Relaxed structures from a DFT study of the Σ59 (7-13)[11-2] symmetric tilt grain boundary in CsCl-type IrAl

They can include metastable forms and reference structures, such as a clean host or a free molecule. Learned potentials proposed many of the starting structures, and made any amorphous part.

One form of the boundary (62 Al and 62 Ir atoms), relaxed in r2SCAN:
124
Lattice="7.3328 0 0 1.2221 9.3874 0 0 0 25.2037" pbc="T T T"
Al 2.392 4.064 0.071
Ir 6.052 7.405 0.271
Al 1.156 1.337 0.503
Ir 4.841 4.686 0.648
Al 1.165 8.016 0.898
Ir 3.617 1.984 1.056
Al 7.287 5.348 1.288
Ir 3.628 8.676 1.45
Al 6.076 2.633 1.643
Ir 2.401 5.961 1.786
Al 6.08 9.291 2.082
Ir 1.197 3.259 2.204
Al 4.892 6.604 2.391
Ir 7.307 0.529 2.647
Al 3.636 3.87 2.828
Ir 7.298 7.235 3.027
Al 2.399 1.187 3.277
Ir 6.098 4.514 3.413
Al 2.448 7.905 3.641
Ir 4.935 1.822 3.773
Al 1.144 5.157 4.024
Ir 4.908 8.474 4.173
Al 7.368 2.445 4.301
Ir 3.682 5.811 4.337
Ir 2.401 3.237 4.992
Al 7.205 9.157 5.354
Ir 1.176 0.414 5.578
Al 4.972 3.691 5.623
Al 6.103 6.352 5.57
Ir 1.257 7.001 5.629
Al 3.572 1.115 5.661
Ir 3.772 5.659 6.842
Al 7.575 2.324 6.933
Al 1.324 4.877 7.013
Ir 5.038 8.36 7.021
Ir 5.088 1.645 7.459
Al 2.581 7.81 7.559
Ir 6.246 4.346 7.772
Al 2.534 1.036 8.023
Ir 7.439 7.047 8.2
Al 3.735 3.659 8.292
Ir 0.139 0.391 8.602
Al 5.032 6.447 8.789
Ir 1.345 3.121 9.023
Al 6.25 9.112 9.114
Ir 2.542 5.796 9.407
Al 6.218 2.491 9.565
Ir 3.787 8.508 9.771
Al 7.424 5.19 9.913
Ir 3.757 1.832 10.168
Al 1.306 7.851 10.298
Ir 4.975 4.529 10.543
Al 1.292 1.187 10.715
Ir 6.192 7.241 10.951
Al 2.527 3.913 11.13
Ir 6.186 0.549 11.321
Al 3.73 6.599 11.503
Ir 7.411 3.264 11.721
Al 4.963 9.308 11.905
Ir 1.275 5.975 12.111
Al 4.964 2.625 12.293
Ir 2.507 8.679 12.494
Al 6.163 5.323 12.673
Ir 2.503 1.982 12.873
Al 7.399 8.051 13.105
Ir 3.714 4.701 13.25
Al 7.39 1.371 13.499
Ir 4.938 7.403 13.658
Al 1.268 4.04 13.89
Ir 4.927 0.711 14.052
Al 2.479 6.754 14.245
Ir 6.154 3.427 14.388
Al 2.475 0.096 14.684
Ir 7.358 6.128 14.806
Al 3.663 2.783 14.993
Ir 1.248 8.859 15.249
Al 4.919 5.517 15.43
Ir 1.257 2.152 15.629
Al 6.156 8.2 15.879
Ir 2.457 4.874 16.015
Al 6.107 1.483 16.243
Ir 3.62 7.566 16.374
Al 7.411 4.231 16.626
Ir 3.647 0.913 16.775
Ir 4.873 3.576 16.939
Al 1.187 6.942 16.903
Ir 6.154 6.15 17.594
Al 1.35 0.231 17.955
Ir 7.298 2.386 18.231
Al 2.452 3.035 18.172
Al 3.582 5.697 18.225
Ir 7.379 8.973 18.18
Al 4.983 8.273 18.263
Ir 4.783 3.729 19.444
Al 0.98 7.063 19.535
Ir 3.517 1.028 19.622
Al 7.231 4.511 19.615
Ir 3.467 7.743 20.061
Al 5.974 1.578 20.16
Ir 2.309 5.041 20.373
Al 6.021 8.351 20.625
Ir 1.116 2.34 20.802
Al 4.82 5.728 20.893
Ir 8.416 8.996 21.204
Al 3.523 2.941 21.39
Ir 7.21 6.267 21.625
Al 2.305 0.276 21.716
Ir 6.013 3.591 22.009
Al 2.337 6.896 22.167
Ir 4.768 0.879 22.373
Al 1.131 4.197 22.515
Ir 4.798 7.555 22.77
Al 7.249 1.536 22.9
Ir 3.58 4.858 23.145
Al 7.263 8.2 23.316
Ir 2.363 2.146 23.552
Al 6.028 5.474 23.732
Ir 2.369 8.838 23.923
Al 4.825 2.788 24.105
Ir 1.143 6.123 24.323
Al 3.592 0.079 24.507
Ir 7.28 3.413 24.713
Al 3.591 6.762 24.895
Ir 6.048 0.708 25.096

One form of the boundary (62 Al and 62 Ir atoms), relaxed in r2SCAN:
124
Lattice="7.3328 0 0 1.2221 9.3874 0 0 0 25.2309" pbc="T T T"
Ir 6.662 8.745 0.079
Al 1.806 2.699 0.256
Ir 5.438 6.035 0.458
Al 1.783 9.363 0.672
Ir 4.229 3.319 0.861
Al 7.903 6.65 1.073
Ir 3.009 0.628 1.282
Al 6.681 3.98 1.451
Ir 3.029 7.312 1.603
Al 5.439 1.256 1.869
Ir 1.815 4.572 2.031
Ir 0.613 1.905 2.35
Al 5.494 7.94 2.257
Al 4.257 5.226 2.658
Ir 7.937 8.564 2.789
Ir 6.705 5.859 3.129
Al 3.015 2.522 3.172
Ir 5.534 3.166 3.568
Al 3.071 9.245 3.566
Al 1.885 6.563 3.749
Ir 4.282 0.444 4.057
Al 0.652 3.642 4.254
Ir 4.315 7.14 4.283
Al 6.808 1.081 4.377
Ir 3.094 4.506 4.778
Al 6.558 7.898 5.484
Ir 7.898 5.686 5.61
Ir 1.746 8.401 5.607
Al 4.376 2.434 5.668
Al 5.534 4.897 5.687
Ir 1.92 1.669 5.858
Al 6.865 0.983 6.89
Ir 4.409 6.996 6.861
Al 0.795 3.66 7.009
Ir 4.386 0.335 7.171
Al 2.038 6.36 7.401
Ir 5.643 3.034 7.718
Al 3.17 9.091 7.667
Al 3.154 2.452 8.103
Ir 6.799 5.72 8.094
Ir 8.057 8.414 8.426
Al 4.33 5.061 8.479
Ir 0.776 1.782 8.847
Al 5.603 7.804 8.926
Ir 1.943 4.458 9.216
Al 5.573 1.102 9.358
Ir 3.162 7.162 9.571
Al 6.819 3.858 9.791
Ir 3.149 0.481 9.941
Al 8.022 6.518 10.148
Ir 4.356 3.193 10.375
Al 1.921 9.22 10.514
Ir 5.558 5.902 10.756
Al 1.932 2.565 10.963
Ir 6.793 8.601 11.136
Al 3.132 5.268 11.335
Ir 6.801 1.915 11.518
Al 4.348 7.972 11.718
Ir 0.666 4.631 11.941
Al 4.335 1.275 12.099
Ir 1.9 7.335 12.281
Al 5.552 3.994 12.51
Ir 1.893 0.643 12.694
Al 6.749 6.688 12.872
Ir 3.116 3.352 13.073
Al 6.772 0.025 13.287
Ir 4.326 6.068 13.477
Al 0.652 2.737 13.689
Ir 5.546 8.76 13.898
Al 1.874 5.407 14.067
Ir 5.526 2.075 14.219
Al 3.116 8.131 14.485
Ir 6.74 4.815 14.646
Al 3.061 1.448 14.872
Ir 7.942 7.482 14.965
Al 4.298 4.162 15.273
Ir 0.618 0.824 15.404
Ir 1.85 3.528 15.745
Al 5.54 6.865 15.788
Al 5.484 0.142 16.181
Ir 3.021 6.221 16.183
Al 6.67 2.825 16.364
Ir 4.273 8.943 16.672
Ir 4.24 2.247 16.899
Al 7.903 5.745 16.87
Al 1.747 8.306 16.993
Ir 5.461 4.882 17.394
Al 1.997 1.49 18.1
Ir 6.809 0.987 18.223
Ir 0.657 3.701 18.226
Al 3.021 4.491 18.302
Al 4.179 6.953 18.284
Ir 6.635 7.718 18.474
Ir 4.146 2.391 19.476
Al 1.69 8.405 19.506
Al 7.76 5.728 19.625
Ir 4.169 9.053 19.787
Al 6.517 3.027 20.017
Al 5.385 0.296 20.283
Ir 2.912 6.354 20.333
Ir 1.756 3.668 20.709
Al 5.401 6.935 20.718
Ir 0.498 0.973 21.041
Al 4.225 4.326 21.095
Al 2.952 1.584 21.541
Ir 7.779 7.605 21.462
Ir 6.611 4.93 21.832
Al 2.982 8.285 21.974
Ir 5.393 2.225 22.187
Al 1.736 5.53 22.407
Ir 5.406 8.906 22.556
Al 0.533 2.87 22.763
Ir 4.199 6.195 22.991
Al 6.634 0.167 23.129
Ir 2.996 3.486 23.371
Al 6.623 6.822 23.579
Ir 1.762 0.787 23.751
Al 5.423 4.119 23.95
Ir 1.754 7.473 24.134
Al 4.207 1.415 24.333
Ir 7.889 4.756 24.556
Al 4.22 8.112 24.715
Ir 6.655 2.052 24.897
Al 3.003 5.394 25.125

One form of the boundary (122 Al and 122 Ir atoms), relaxed in r2SCAN:
244
Lattice="14.6656 0 0 1.2221 9.3874 0 0 0 24.8238" pbc="T T T"
Al 9.093 0.767 0.004
Ir 5.402 4.134 0.176
Ir 12.785 4.13 0.156
Al 1.761 7.467 0.371
Al 9.116 7.47 0.371
Ir 4.164 1.426 0.534
Ir 11.579 1.418 0.587
Al 15.215 4.769 0.744
Al 7.877 4.758 0.762
Ir 4.207 8.096 0.985
Ir 11.573 8.096 0.951
Al 6.646 2.058 1.131
Al 14.003 2.053 1.149
Ir 10.348 5.392 1.344
Ir 2.979 5.4 1.357
Al 6.661 8.747 1.519
Al 14.034 8.743 1.525
Ir 1.761 2.704 1.718
Ir 9.125 2.697 1.694
Al 12.804 6.019 1.946
Al 5.42 6.022 1.958
Ir 1.774 9.373 2.139
Ir 9.129 9.364 2.097
Al 4.2 3.317 2.333
Al 11.594 3.308 2.344
Ir 7.904 6.664 2.508
Ir 15.235 6.676 2.572
Al 10.379 0.628 2.723
Al 2.983 0.658 2.726
Ir 6.687 3.97 2.869
Ir 14.03 3.966 2.898
Al 10.392 7.312 3.083
Ir 5.444 1.258 3.19
Al 2.966 7.305 3.17
Ir 12.823 1.233 3.32
Al 9.185 4.569 3.513
Al 1.786 4.614 3.556
Ir 12.857 7.949 3.643
Ir 5.461 7.951 3.647
Al 7.985 1.896 3.797
Al 0.562 1.897 3.96
Ir 4.238 5.216 4.09
Ir 11.624 5.22 4.073
Al 7.936 8.544 4.245
Ir 10.391 2.498 4.409
Ir 3.008 2.546 4.455
Al 15.207 8.559 4.505
Al 6.675 5.873 4.669
Ir 10.435 9.189 4.843
Al 14.063 5.894 4.873
Ir 3.027 9.229 4.869
Al 5.519 3.217 5.02
Al 12.857 3.209 5.089
Ir 9.239 6.5 5.195
Al 4.202 0.456 5.416
Ir 1.827 6.487 5.392
Al 11.645 0.309 5.579
Ir 0.628 3.797 5.616
Ir 7.981 3.764 5.555
Ir 6.736 1.11 5.7
Al 4.282 7.135 5.705
Al 11.743 7.129 5.701
Ir 14.079 1.166 6.117
Ir 6.674 7.926 6.4
Al 2.874 4.467 6.823
Al 10.27 4.593 6.847
Al 9.089 1.636 6.895
Al 1.924 1.595 7.036
Ir 4.369 2.306 6.987
Ir 11.495 2.345 6.974
Ir 5.44 5.103 6.953
Ir 12.773 5.055 6.971
Al 7.809 5.785 7.01
Al 9.249 8.397 6.978
Al 1.93 8.493 7.031
Ir 14.146 7.725 7.264
Ir 6.827 0.986 8.194
Ir 0.723 3.644 8.23
Al 4.524 7.049 8.268
Al 11.761 7.023 8.263
Al 4.394 0.184 8.351
Al 11.757 0.319 8.391
Ir 8.088 3.674 8.372
Ir 1.977 6.373 8.544
Al 13.014 3.015 8.78
Ir 9.334 6.353 8.769
Al 5.632 3.125 8.905
Al 14.191 5.755 9.056
Ir 3.209 9.066 9.101
Ir 10.5 9.067 9.11
Al 6.777 5.739 9.344
Ir 3.114 2.37 9.483
Ir 10.503 2.373 9.53
Al 15.378 8.49 9.486
Al 7.989 8.367 9.611
Al 0.659 1.716 9.872
Ir 4.358 5.095 9.863
Ir 11.768 5.077 9.856
Al 8.092 1.776 10.115
Ir 12.991 7.841 10.241
Al 1.913 4.454 10.321
Al 9.318 4.439 10.426
Ir 5.615 7.813 10.351
Ir 12.951 1.113 10.631
Ir 5.574 1.117 10.704
Al 3.106 7.162 10.782
Al 10.517 7.179 10.842
Ir 14.168 3.81 10.999
Ir 6.818 3.831 11.071
Al 3.126 0.517 11.213
Al 10.499 0.507 11.211
Ir 8.042 6.531 11.443
Ir 15.361 6.534 11.352
Al 4.323 3.175 11.578
Al 11.715 3.173 11.589
Ir 1.901 9.241 11.787
Ir 9.252 9.234 11.831
Al 12.939 5.876 11.948
Al 5.536 5.886 11.995
Ir 1.881 2.558 12.201
Ir 9.248 2.564 12.244
Al 6.795 8.62 12.416
Al 14.162 8.615 12.399
Ir 3.102 5.257 12.568
Ir 10.486 5.254 12.588
Al 6.772 1.918 12.782
Al 14.127 1.921 12.783
Ir 11.724 7.962 12.946
Ir 4.309 7.969 12.998
Al 0.673 4.618 13.156
Al 8.011 4.629 13.174
Ir 4.314 1.291 13.362
Ir 11.681 1.291 13.397
Al 9.242 7.329 13.543
Al 1.884 7.334 13.561
Ir 5.539 3.996 13.756
Ir 12.908 3.988 13.769
Al 1.853 0.645 13.937
Al 9.227 0.64 13.931
Ir 6.763 6.69 14.106
Ir 14.127 6.684 14.13
Al 3.084 3.369 14.358
Al 10.468 3.366 14.37
Ir 6.759 0.024 14.509
Ir 14.114 0.014 14.551
Al 11.688 6.071 14.745
Al 4.294 6.08 14.756
Ir 7.984 2.724 14.92
Ir 0.653 2.711 14.984
Al 12.905 8.729 15.138
Al 5.509 8.759 15.135
Ir 1.858 5.422 15.309
Ir 9.201 5.417 15.281
Al 5.496 2.075 15.495
Al 12.922 2.083 15.582
Ir 10.444 8.129 15.602
Ir 3.065 8.155 15.732
Al 6.703 4.818 15.925
Al 14.102 4.774 15.968
Ir 3.031 1.438 16.055
Ir 10.426 1.437 16.059
Al 7.903 7.491 16.209
Al 15.326 7.49 16.372
Ir 4.264 4.167 16.485
Ir 11.65 4.172 16.502
Al 7.952 0.843 16.657
Ir 5.497 6.889 16.821
Al 0.681 0.828 16.917
Ir 12.88 6.841 16.866
Al 9.213 3.514 17.081
Ir 5.452 0.199 17.255
Ir 12.86 0.158 17.281
Al 1.825 3.494 17.285
Al 10.369 6.17 17.432
Al 3.03 6.178 17.501
Ir 6.649 2.887 17.607
Ir 14.06 2.9 17.804
Al 11.686 8.931 17.828
Ir 7.907 5.624 17.967
Ir 15.259 5.591 18.028
Al 4.242 9.078 17.991
Al 4.145 2.258 18.113
Al 11.606 2.253 18.117
Ir 9.152 8.277 18.112
Ir 1.809 8.221 18.529
Ir 9.214 1.462 18.812
Al 13.013 4.92 19.235
Al 5.617 4.795 19.258
Al 6.798 7.752 19.307
Al 13.958 0.894 19.442
Al 6.639 0.99 19.39
Al 8.079 3.602 19.422
Ir 3.115 4.332 19.383
Ir 10.448 4.284 19.365
Ir 4.392 7.043 19.386
Ir 11.519 7.082 19.398
Al 13.963 7.793 19.448
Ir 1.742 1.663 19.676
Ir 15.165 5.743 20.642
Ir 9.061 8.402 20.606
Al 11.363 2.338 20.68
Al 4.127 2.365 20.675
Ir 7.8 5.713 20.784
Al 4.131 9.068 20.803
Al 11.493 9.203 20.763
Ir 13.911 3.014 20.956
Ir 6.554 3.034 21.181
Al 2.874 6.373 21.192
Al 10.256 6.262 21.317
Ir 5.387 0.321 21.522
Ir 12.679 0.322 21.513
Al 1.697 3.633 21.468
Al 9.111 3.648 21.756
Al 0.51 0.898 21.898
Ir 5.384 7.015 21.942
Ir 12.774 7.017 21.895
Al 7.899 1.02 22.023
Ir 4.12 4.31 22.268
Ir 11.53 4.293 22.275
Al 15.229 7.672 22.284
Al 7.795 7.611 22.527
Ir 2.896 1.547 22.653
Al 13.975 4.933 22.733
Ir 10.273 1.574 22.763
Al 6.57 4.949 22.838
Ir 2.936 8.274 23.042
Ir 10.314 8.27 23.116
Al 12.782 2.225 23.194
Al 5.371 2.209 23.254
Ir 1.72 5.578 23.411
Ir 9.07 5.556 23.483
Al 5.389 8.881 23.623
Al 12.761 8.871 23.625
Ir 0.526 2.854 23.764
Ir 7.846 2.857 23.855
Al 4.173 6.214 24.001
Al 11.564 6.212 23.99
Ir 13.987 0.147 24.199
Ir 6.635 0.153 24.243
Al 2.949 3.512 24.359
Al 10.352 3.501 24.406
Ir 14.006 6.829 24.613
Ir 6.64 6.823 24.656
Al 1.725 0.772 24.81

One form of the boundary (62 Al and 62 Ir atoms), relaxed in r2SCAN:
124
Lattice="7.3328 0 0 1.2221 9.3874 0 0 0 25.3824" pbc="T T T"
Al 5.282 1.607 0.132
Ir 1.616 4.954 0.308
Al 5.299 8.295 0.527
Ir 0.399 2.245 0.731
Al 4.074 5.592 0.918
Ir 7.745 8.937 1.106
Al 2.848 2.896 1.321
Ir 6.523 6.224 1.478
Al 1.653 0.183 1.705
Ir 5.279 3.512 1.885
Al 1.645 6.857 2.066
Ir 4.11 0.827 2.279
Al 7.732 4.135 2.484
Ir 4.081 7.49 2.642
Al 6.54 1.464 2.931
Ir 2.859 4.793 3.066
Al 6.543 8.143 3.27
Ir 1.7 2.101 3.451
Al 5.255 5.344 3.722
Ir 1.681 8.775 3.773
Ir 7.757 6.055 4.127
Al 4.126 2.763 4.202
Al 2.981 0.042 4.405
Ir 6.545 3.377 4.609
Al 2.871 6.646 4.903
Ir 5.406 0.614 5.057
Al 1.622 3.988 5.265
Ir 5.309 7.216 5.275
Al 0.46 1.34 5.605
Al 7.913 7.909 5.936
Ir 2.944 1.888 6.217
Ir 2.91 8.723 6.364
Ir 7.072 5.439 6.606
Al 4.66 4.662 6.792
Al 5.602 0.83 7.584
Ir 2.196 4.159 7.635
Al 5.816 7.442 7.61
Ir 3.428 6.772 8.013
Al 7.018 3.452 8.072
Ir 3.33 0.124 8.4
Al 0.955 6.224 8.534
Ir 4.521 2.833 8.665
Al 2.057 8.924 8.762
Al 2.039 2.165 9.11
Ir 5.778 5.497 9.201
Ir 7.037 8.284 9.553
Al 3.335 4.896 9.728
Ir 6.977 1.567 9.81
Al 4.54 7.612 10.11
Ir 0.868 4.261 10.307
Al 4.518 0.955 10.467
Ir 2.088 6.989 10.698
Al 5.728 3.589 10.839
Ir 2.052 0.3 11.072
Al 6.974 6.341 11.259
Ir 3.276 2.99 11.457
Al 8.188 9.076 11.656
Ir 4.514 5.704 11.869
Al 0.829 2.355 12.009
Ir 5.722 8.414 12.259
Al 2.062 5.067 12.433
Ir 5.712 1.728 12.622
Al 3.273 7.781 12.823
Ir 6.939 4.433 12.999
Al 3.256 1.093 13.218
Ir 8.156 7.142 13.422
Al 4.48 3.795 13.609
Ir 0.81 0.451 13.798
Al 5.707 6.492 14.012
Ir 2.032 3.164 14.169
Al 6.902 9.204 14.396
Ir 3.275 5.876 14.576
Al 6.91 2.53 14.758
Ir 4.445 8.56 14.97
Al 0.823 5.253 15.175
Ir 4.474 1.897 15.333
Al 2.015 7.924 15.623
Ir 5.696 4.594 15.757
Al 2.012 1.244 15.961
Ir 6.855 7.287 16.142
Al 3.3 4.044 16.413
Ir 6.874 0.612 16.464
Ir 0.797 3.332 16.818
Al 4.429 6.624 16.893
Al 5.573 9.346 17.096
Ir 2.009 6.011 17.3
Al 5.684 2.741 17.594
Ir 3.149 8.773 17.748
Ir 3.246 2.172 17.966
Al 6.933 5.399 17.956
Al 8.095 8.047 18.296
Al 0.642 1.478 18.627
Ir 5.611 7.5 18.908
Ir 5.645 0.664 19.055
Ir 1.483 3.948 19.297
Al 3.895 4.726 19.483
Al 2.739 1.945 20.301
Ir 6.359 5.229 20.326
Al 2.953 8.557 20.275
Ir 5.127 2.615 20.704
Al 1.537 5.936 20.763
Ir 5.225 9.264 21.091
Al 7.6 3.163 21.225
Ir 4.034 6.555 21.356
Al 6.498 0.463 21.453
Al 6.516 7.222 21.801
Ir 2.777 3.891 21.892
Ir 1.518 1.103 22.244
Al 5.22 4.492 22.419
Ir 1.578 7.82 22.501
Al 4.015 1.775 22.801
Ir 7.687 5.126 22.998
Al 4.037 8.433 23.158
Ir 6.467 2.399 23.389
Al 2.827 5.798 23.53
Ir 6.503 9.087 23.763
Al 1.581 3.046 23.951
Ir 5.279 6.398 24.148
Al 0.367 0.311 24.347
Ir 4.041 3.684 24.56
Al 7.726 7.032 24.7
Ir 2.832 0.974 24.95
Al 6.493 4.32 25.124
Ir 2.843 7.659 25.314

The cleaved cell (62 Al and 62 Ir atoms), relaxed in r2SCAN:
124
Lattice="7.3328 0 0 1.2221 9.3874 0 0 0 38.2037" pbc="T T F"
Ir 3.817 5.72 7.037
Al 7.279 2.292 7.137
Al 1.376 5.104 7.388
Ir 4.986 8.355 7.428
Ir 5.006 1.558 7.708
Al 2.541 7.761 7.687
Ir 6.29 4.372 7.958
Al 2.556 1.009 8.088
Al 3.817 3.639 8.375
Ir 7.52 7.075 8.408
Ir 0.19 0.377 8.74
Al 5.076 6.424 8.98
Ir 1.399 3.087 9.086
Al 6.292 9.124 9.352
Ir 2.584 5.777 9.589
Al 6.211 2.478 9.69
Ir 3.775 8.491 9.99
Al 7.44 5.162 10.055
Ir 3.752 1.816 10.35
Al 1.328 7.85 10.482
Ir 4.983 4.515 10.706
Al 1.305 1.182 10.85
Ir 6.202 7.235 11.151
Al 2.536 3.881 11.26
Ir 6.201 0.55 11.514
Al 3.757 6.593 11.686
Ir 7.431 3.247 11.851
Al 4.973 9.302 12.076
Ir 1.297 5.953 12.259
Al 4.971 2.611 12.448
Ir 2.519 8.669 12.673
Al 6.178 5.303 12.828
Ir 2.506 1.972 13.039
Al 7.415 8.042 13.275
Ir 3.726 4.685 13.409
Al 7.404 1.362 13.665
Ir 4.948 7.393 13.845
Al 1.281 4.027 14.041
Ir 4.934 0.702 14.23
Al 2.492 6.74 14.408
Ir 6.166 3.414 14.541
Al 2.485 0.087 14.854
Ir 7.372 6.114 14.959
Al 3.67 2.771 15.153
Ir 1.261 8.846 15.415
Al 4.928 5.501 15.589
Ir 1.264 2.145 15.791
Al 6.168 8.189 16.047
Ir 2.468 4.861 16.175
Al 6.119 1.472 16.407
Ir 3.629 7.553 16.551
Al 7.422 4.221 16.783
Ir 3.654 0.905 16.94
Ir 4.885 3.563 17.096
Al 1.195 6.926 17.065
Ir 6.163 6.139 17.749
Al 1.362 0.23 18.13
Al 2.459 3.028 18.32
Ir 7.397 8.964 18.328
Ir 7.303 2.384 18.392
Al 3.584 5.687 18.388
Al 5 8.268 18.43
Ir 4.779 3.735 19.602
Al 0.975 7.063 19.697
Ir 3.509 1.032 19.782
Al 7.228 4.512 19.773
Ir 3.468 7.747 20.22
Al 5.965 1.581 20.314
Ir 2.303 5.048 20.541
Al 6.013 8.356 20.795
Ir 1.108 2.348 20.962
Al 4.818 5.733 21.054
Ir 8.406 8.999 21.354
Al 3.516 2.949 21.545
Ir 7.206 6.272 21.791
Al 2.296 0.284 21.868
Ir 6.002 3.603 22.168
Al 2.331 6.9 22.324
Ir 4.756 0.889 22.525
Al 1.121 4.201 22.676
Ir 4.79 7.556 22.935
Al 7.238 1.542 23.049
Ir 3.57 4.863 23.321
Al 7.25 8.206 23.477
Ir 2.354 2.159 23.709
Al 6.017 5.482 23.9
Ir 2.361 8.844 24.059
Al 4.815 2.802 24.263
Ir 1.144 6.126 24.49
Al 3.589 0.088 24.656
Ir 7.26 3.424 24.869
Al 3.584 6.759 25.066
Ir 6.032 0.724 25.227
Al 2.375 4.066 25.46
Ir 6.041 7.399 25.646
Al 1.155 1.365 25.838
Ir 4.829 4.696 26.049
Al 1.161 8.039 26.219
Ir 3.62 2 26.423
Al 7.28 5.325 26.642
Ir 3.613 8.681 26.779
Al 6.067 2.635 27.031
Ir 2.388 5.974 27.199
Al 6.063 9.303 27.428
Ir 1.169 3.272 27.583
Al 4.85 6.592 27.831
Ir 7.277 0.553 27.919
Al 3.621 3.932 28.212
Ir 7.305 7.221 28.321
Al 2.418 1.199 28.552
Ir 6.131 4.508 28.818
Al 2.477 7.885 28.948
Ir 4.941 1.83 29.193
Al 1.191 5.125 29.536
Ir 4.939 8.53 29.548
Al 7.342 2.441 29.871
Ir 3.71 5.846 29.92
Ir 2.433 3.074 30.231
Al 7.318 9.177 30.197
Ir 1.201 0.384 30.547
Al 6.128 6.53 30.551
Al 4.7 3.8 30.787
Ir 1.2 7.166 30.884
Al 3.464 1.039 31.166

The cleaved cell (62 Al and 62 Ir atoms), relaxed in r2SCAN:
124
Lattice="7.3328 0 0 1.2221 9.3874 0 0 0 38.2037" pbc="T T F"
Al 4.756 3.572 6.601
Ir 3.828 5.669 7.457
Al 7.306 2.252 7.639
Al 1.436 5.078 7.825
Ir 4.95 8.34 7.895
Ir 4.971 1.663 8.114
Al 2.529 7.756 8.168
Ir 6.354 4.384 8.421
Al 2.56 1.023 8.551
Ir 7.537 7.049 8.902
Al 3.757 3.704 9.008
Ir 0.166 0.374 9.244
Al 5.084 6.421 9.428
Ir 1.37 3.081 9.606
Al 6.279 9.111 9.795
Ir 2.585 5.789 10.083
Al 6.202 2.476 10.175
Ir 3.767 8.495 10.474
Al 7.458 5.177 10.577
Ir 3.761 1.804 10.824
Al 1.318 7.851 10.981
Ir 4.999 4.523 11.185
Al 1.304 1.176 11.348
Ir 6.195 7.234 11.636
Al 2.535 3.88 11.761
Ir 6.193 0.547 11.994
Al 3.757 6.599 12.176
Ir 7.422 3.247 12.35
Al 4.966 9.296 12.563
Ir 1.297 5.956 12.764
Al 4.967 2.613 12.935
Ir 2.513 8.67 13.165
Al 6.177 5.311 13.328
Ir 2.504 1.972 13.526
Al 7.406 8.043 13.763
Ir 3.726 4.687 13.898
Al 7.397 1.362 14.154
Ir 4.942 7.394 14.341
Al 1.276 4.027 14.535
Ir 4.928 0.705 14.714
Al 2.491 6.744 14.909
Ir 6.16 3.416 15.033
Al 2.477 0.087 15.347
Ir 7.367 6.117 15.459
Al 3.666 2.773 15.642
Ir 1.254 8.848 15.903
Al 4.923 5.504 16.086
Ir 1.26 2.148 16.28
Al 6.164 8.193 16.539
Ir 2.462 4.861 16.668
Al 6.114 1.473 16.896
Ir 3.624 7.558 17.051
Al 7.415 4.223 17.277
Ir 3.648 0.908 17.43
Ir 4.878 3.562 17.587
Al 1.192 6.931 17.56
Ir 6.16 6.139 18.247
Al 1.366 0.228 18.667
Al 2.454 3.033 18.819
Ir 7.398 8.968 18.823
Ir 7.3 2.383 18.881
Al 3.582 5.687 18.877
Al 5.005 8.272 18.922
Ir 4.784 3.74 20.091
Al 0.974 7.06 20.189
Ir 3.514 1.036 20.273
Al 7.232 4.509 20.272
Ir 3.47 7.751 20.708
Al 5.97 1.589 20.81
Ir 2.309 5.051 21.031
Al 6.02 8.357 21.285
Ir 1.113 2.349 21.448
Al 4.824 5.736 21.545
Ir 8.411 9.003 21.841
Al 3.522 2.953 22.035
Ir 7.209 6.276 22.285
Al 2.301 0.285 22.359
Ir 6.007 3.606 22.656
Al 2.332 6.902 22.818
Ir 4.762 0.89 23.014
Al 1.124 4.204 23.169
Ir 4.793 7.56 23.421
Al 7.241 1.545 23.542
Ir 3.573 4.866 23.802
Al 7.255 8.208 23.972
Ir 2.357 2.159 24.187
Al 6.021 5.487 24.397
Ir 2.367 8.845 24.545
Al 4.821 2.803 24.753
Ir 1.144 6.128 24.983
Al 3.595 0.09 25.149
Ir 7.262 3.428 25.353
Al 3.591 6.761 25.554
Ir 6.039 0.725 25.719
Al 2.376 4.064 25.945
Ir 6.046 7.407 26.138
Al 1.161 1.365 26.324
Ir 4.819 4.697 26.524
Al 1.17 8.042 26.712
Ir 3.617 2.005 26.893
Al 7.263 5.318 27.158
Ir 3.622 8.676 27.267
Al 6.072 2.64 27.525
Ir 2.386 5.964 27.666
Al 6.063 9.338 27.943
Ir 1.175 3.269 28.044
Al 4.851 6.588 28.325
Ir 7.295 0.558 28.406
Al 3.678 3.91 28.742
Ir 7.306 7.248 28.803
Al 2.42 1.212 29.038
Ir 6.13 4.519 29.294
Al 2.503 7.848 29.427
Ir 4.941 1.839 29.664
Al 1.169 5.137 29.962
Ir 4.929 8.522 30.051
Al 7.327 2.465 30.363
Ir 3.668 5.807 30.365
Ir 2.412 3.098 30.672
Al 7.296 9.207 30.669
Ir 1.194 0.352 31.025
Al 6.11 6.48 30.979
Ir 1.195 7.174 31.353
Al 3.487 1.099 31.602
